Relaxed structures: Au4Ga3Sb3

In Au4Ga3Sb3, every Sb atom was replaced by P, Pb or Bi. Each began in the structure of Au4Ga3Sb3, and the atoms and the lattice relaxed within its symmetry.

Au4Ga3Sb3 (P3m1), relaxed in PBEsol (our DFT code):
{"group": "P3m1", "cell": {"a": 4.388, "c": 13.002}, "sites": [["Au", "1a", 0, 0, 0.0013], ["Au", "1a", 0, 0, 0.2273], ["Au", "1b", "1/3", "2/3", 0.4884], ["Au", "1b", "1/3", "2/3", 0.7107], ["Ga", "1a", 0, 0, 0.4253], ["Ga", "1a", 0, 0, 0.7756], ["Ga", "1b", "1/3", "2/3", 0.2902], ["Sb", "1b", "1/3", "2/3", 0.921], ["Sb", "1c", "2/3", "1/3", 0.1223], ["Sb", "1c", "2/3", "1/3", 0.5961]]}

Au4Ga3Sb3 (P3m1), relaxed in HISS (our DFT code):
{"group": "P3m1", "cell": {"a": 4.41, "c": 13.004}, "sites": [["Au", "1a", 0, 0, 0.226], ["Au", "1a", 0, 0, 0.9981], ["Au", "1b", "1/3", "2/3", 0.4891], ["Au", "1b", "1/3", "2/3", 0.7109], ["Ga", "1a", 0, 0, 0.4245], ["Ga", "1a", 0, 0, 0.7802], ["Ga", "1b", "1/3", "2/3", 0.2901], ["Sb", "1b", "1/3", "2/3", 0.919], ["Sb", "1c", "2/3", "1/3", 0.1298], ["Sb", "1c", "2/3", "1/3", 0.5903]]}

Au4Ga3Sb3 (P3m1), relaxed in HSE06 (our DFT code):
{"group": "P3m1", "cell": {"a": 4.422, "c": 13.071}, "sites": [["Au", "1a", 0, 0, 0.2264], ["Au", "1a", 0, 0, 0.9997], ["Au", "1b", "1/3", "2/3", 0.4891], ["Au", "1b", "1/3", "2/3", 0.711], ["Ga", "1a", 0, 0, 0.4249], ["Ga", "1a", 0, 0, 0.7776], ["Ga", "1b", "1/3", "2/3", 0.2902], ["Sb", "1b", "1/3", "2/3", 0.9202], ["Sb", "1c", "2/3", "1/3", 0.1256], ["Sb", "1c", "2/3", "1/3", 0.5935]]}

Au4Ga3Sb3 (P3m1), relaxed in AM05 (SIESTA):
{"group": "P3m1", "cell": {"a": 4.384, "c": 13.132}, "sites": [["Au", "1a", 0, 0, 0.0048], ["Au", "1a", 0, 0, 0.2271], ["Au", "1b", "1/3", "2/3", 0.4887], ["Au", "1b", "1/3", "2/3", 0.7085], ["Ga", "1a", 0, 0, 0.4245], ["Ga", "1a", 0, 0, 0.7771], ["Ga", "1b", "1/3", "2/3", 0.2909], ["Sb", "1b", "1/3", "2/3", 0.9197], ["Sb", "1c", "2/3", "1/3", 0.12], ["Sb", "1c", "2/3", "1/3", 0.5968]]}

Au4Ga3P3 (P3m1), unstable to distortion according to a learned potential, relaxed in PBEsol (our DFT code):
{"group": "P3m1", "cell": {"a": 4.129, "c": 12.468}, "sites": [["Au", "1a", 0, 0, 0.2135], ["Au", "1a", 0, 0, 0.9917], ["Au", "1b", "1/3", "2/3", 0.4995], ["Au", "1b", "1/3", "2/3", 0.7196], ["Ga", "1a", 0, 0, 0.4236], ["Ga", "1a", 0, 0, 0.7861], ["Ga", "1b", "1/3", "2/3", 0.2884], ["P", "1b", "1/3", "2/3", 0.9218], ["P", "1c", "2/3", "1/3", 0.1222], ["P", "1c", "2/3", "1/3", 0.5918]]}

Au4Ga3P3 (P3m1), unstable to distortion according to a learned potential, relaxed in HSE06 (our DFT code):
{"group": "P3m1", "cell": {"a": 4.152, "c": 12.601}, "sites": [["Au", "1a", 0, 0, 0.2149], ["Au", "1a", 0, 0, 0.9926], ["Au", "1b", "1/3", "2/3", 0.4986], ["Au", "1b", "1/3", "2/3", 0.7188], ["Ga", "1a", 0, 0, 0.4242], ["Ga", "1a", 0, 0, 0.7903], ["Ga", "1b", "1/3", "2/3", 0.2883], ["P", "1b", "1/3", "2/3", 0.9168], ["P", "1c", "2/3", "1/3", 0.1303], ["P", "1c", "2/3", "1/3", 0.5833]]}

Au4Ga3P3 (P3m1), unstable to distortion according to a learned potential, relaxed in AM05 (SIESTA):
{"group": "P3m1", "cell": {"a": 4.117, "c": 12.653}, "sites": [["Au", "1a", 0, 0, 0.2133], ["Au", "1a", 0, 0, 0.9955], ["Au", "1b", "1/3", "2/3", 0.4997], ["Au", "1b", "1/3", "2/3", 0.7165], ["Ga", "1a", 0, 0, 0.4226], ["Ga", "1a", 0, 0, 0.7892], ["Ga", "1b", "1/3", "2/3", 0.2894], ["P", "1b", "1/3", "2/3", 0.9201], ["P", "1c", "2/3", "1/3", 0.1152], ["P", "1c", "2/3", "1/3", 0.5966]]}

Au4Ga3Pb3 (P3m1), relaxed in PBEsol (our DFT code):
{"group": "P3m1", "cell": {"a": 4.444, "c": 13.228}, "sites": [["Au", "1a", 0, 0, 0.0075], ["Au", "1a", 0, 0, 0.2329], ["Au", "1b", "1/3", "2/3", 0.4838], ["Au", "1b", "1/3", "2/3", 0.7072], ["Ga", "1a", 0, 0, 0.426], ["Ga", "1a", 0, 0, 0.7718], ["Ga", "1b", "1/3", "2/3", 0.2903], ["Pb", "1b", "1/3", "2/3", 0.9198], ["Pb", "1c", "2/3", "1/3", 0.1251], ["Pb", "1c", "2/3", "1/3", 0.5937]]}

Au4Ga3Pb3 (P3m1), relaxed in HSE06 (our DFT code):
{"group": "P3m1", "cell": {"a": 4.491, "c": 13.302}, "sites": [["Au", "1a", 0, 0, 0.0063], ["Au", "1a", 0, 0, 0.2321], ["Au", "1b", "1/3", "2/3", 0.4846], ["Au", "1b", "1/3", "2/3", 0.7074], ["Ga", "1a", 0, 0, 0.4253], ["Ga", "1a", 0, 0, 0.7719], ["Ga", "1b", "1/3", "2/3", 0.291], ["Pb", "1b", "1/3", "2/3", 0.9197], ["Pb", "1c", "2/3", "1/3", 0.1263], ["Pb", "1c", "2/3", "1/3", 0.5933]]}

Au4Ga3Pb3 (P3m1), relaxed in AM05 (SIESTA):
{"group": "P3m1", "cell": {"a": 4.451, "c": 13.281}, "sites": [["Au", "1a", 0, 0, 0.0099], ["Au", "1a", 0, 0, 0.2323], ["Au", "1b", "1/3", "2/3", 0.4846], ["Au", "1b", "1/3", "2/3", 0.7056], ["Ga", "1a", 0, 0, 0.4259], ["Ga", "1a", 0, 0, 0.7721], ["Ga", "1b", "1/3", "2/3", 0.2903], ["Pb", "1b", "1/3", "2/3", 0.9192], ["Pb", "1c", "2/3", "1/3", 0.1242], ["Pb", "1c", "2/3", "1/3", 0.5939]]}

Au4Ga3Bi3 (P3m1), relaxed in PBEsol (our DFT code):
{"group": "P3m1", "cell": {"a": 4.447, "c": 13.414}, "sites": [["Au", "1a", 0, 0, 0.0104], ["Au", "1a", 0, 0, 0.2358], ["Au", "1b", "1/3", "2/3", 0.4825], ["Au", "1b", "1/3", "2/3", 0.7088], ["Bi", "1b", "1/3", "2/3", 0.9212], ["Bi", "1c", "2/3", "1/3", 0.1203], ["Bi", "1c", "2/3", "1/3", 0.5949], ["Ga", "1a", 0, 0, 0.427], ["Ga", "1a", 0, 0, 0.766], ["Ga", "1b", "1/3", "2/3", 0.2911]]}

Au4Ga3Bi3 (P3m1), relaxed in HISS (our DFT code):
{"group": "P3m1", "cell": {"a": 4.472, "c": 13.429}, "sites": [["Au", "1a", 0, 0, 0.0086], ["Au", "1a", 0, 0, 0.2341], ["Au", "1b", "1/3", "2/3", 0.4839], ["Au", "1b", "1/3", "2/3", 0.709], ["Bi", "1b", "1/3", "2/3", 0.9206], ["Bi", "1c", "2/3", "1/3", 0.1211], ["Bi", "1c", "2/3", "1/3", 0.5943], ["Ga", "1a", 0, 0, 0.4253], ["Ga", "1a", 0, 0, 0.7689], ["Ga", "1b", "1/3", "2/3", 0.2922]]}

Au4Ga3Bi3 (P3m1), relaxed in HSE06 (our DFT code):
{"group": "P3m1", "cell": {"a": 4.486, "c": 13.488}, "sites": [["Au", "1a", 0, 0, 0.0093], ["Au", "1a", 0, 0, 0.2347], ["Au", "1b", "1/3", "2/3", 0.4834], ["Au", "1b", "1/3", "2/3", 0.7093], ["Bi", "1b", "1/3", "2/3", 0.9215], ["Bi", "1c", "2/3", "1/3", 0.1202], ["Bi", "1c", "2/3", "1/3", 0.5946], ["Ga", "1a", 0, 0, 0.4261], ["Ga", "1a", 0, 0, 0.7674], ["Ga", "1b", "1/3", "2/3", 0.2915]]}

Au4Ga3Bi3 (P3m1), relaxed in AM05 (SIESTA):
{"group": "P3m1", "cell": {"a": 4.457, "c": 13.443}, "sites": [["Au", "1a", 0, 0, 0.0122], ["Au", "1a", 0, 0, 0.2347], ["Au", "1b", "1/3", "2/3", 0.4836], ["Au", "1b", "1/3", "2/3", 0.7068], ["Bi", "1b", "1/3", "2/3", 0.9207], ["Bi", "1c", "2/3", "1/3", 0.1204], ["Bi", "1c", "2/3", "1/3", 0.5947], ["Ga", "1a", 0, 0, 0.4266], ["Ga", "1a", 0, 0, 0.7669], ["Ga", "1b", "1/3", "2/3", 0.2914]]}

Au4Ga3Bi3 (P3m1), held on the lattice of Au4Ga3Sb3, relaxed in r2SCAN (our DFT code):
{"group": "P3m1", "cell": {"a": 4.404, "c": 13.161}, "sites": [["Au", "1a", 0, 0, 0.0082], ["Au", "1a", 0, 0, 0.2357], ["Au", "1b", "1/3", "2/3", 0.4817], ["Au", "1b", "1/3", "2/3", 0.7081], ["Bi", "1b", "1/3", "2/3", 0.9194], ["Bi", "1c", "2/3", "1/3", 0.1224], ["Bi", "1c", "2/3", "1/3", 0.5947], ["Ga", "1a", 0, 0, 0.4272], ["Ga", "1a", 0, 0, 0.7706], ["Ga", "1b", "1/3", "2/3", 0.2901]]}

Au4Ga3Bi3 (P3m1), held on the lattice of Au4Ga3Sb3, relaxed in PBEsol (our DFT code):
{"group": "P3m1", "cell": {"a": 4.388, "c": 13.003}, "sites": [["Au", "1a", 0, 0, 0.0079], ["Au", "1a", 0, 0, 0.2344], ["Au", "1b", "1/3", "2/3", 0.4829], ["Au", "1b", "1/3", "2/3", 0.7078], ["Bi", "1b", "1/3", "2/3", 0.9204], ["Bi", "1c", "2/3", "1/3", 0.1213], ["Bi", "1c", "2/3", "1/3", 0.5954], ["Ga", "1a", 0, 0, 0.4279], ["Ga", "1a", 0, 0, 0.7708], ["Ga", "1b", "1/3", "2/3", 0.2893]]}

Au4Ga3Bi3 (P3m1), held on the lattice of Au4Ga3Sb3, relaxed in HSE06 (our DFT code):
{"group": "P3m1", "cell": {"a": 4.423, "c": 13.067}, "sites": [["Au", "1a", 0, 0, 0.0068], ["Au", "1a", 0, 0, 0.2332], ["Au", "1b", "1/3", "2/3", 0.4837], ["Au", "1b", "1/3", "2/3", 0.708], ["Bi", "1b", "1/3", "2/3", 0.9203], ["Bi", "1c", "2/3", "1/3", 0.1221], ["Bi", "1c", "2/3", "1/3", 0.5947], ["Ga", "1a", 0, 0, 0.4269], ["Ga", "1a", 0, 0, 0.7724], ["Ga", "1b", "1/3", "2/3", 0.2898]]}

Au4Ga3Bi3 (P3m1), held on the lattice of Au4Ga3Sb3, relaxed in AM05 (SIESTA):
{"group": "P3m1", "cell": {"a": 4.385, "c": 13.131}, "sites": [["Au", "1a", 0, 0, 0.0105], ["Au", "1a", 0, 0, 0.234], ["Au", "1b", "1/3", "2/3", 0.4834], ["Au", "1b", "1/3", "2/3", 0.7062], ["Bi", "1b", "1/3", "2/3", 0.9193], ["Bi", "1c", "2/3", "1/3", 0.121], ["Bi", "1c", "2/3", "1/3", 0.5953], ["Ga", "1a", 0, 0, 0.4271], ["Ga", "1a", 0, 0, 0.7712], ["Ga", "1b", "1/3", "2/3", 0.29]]}
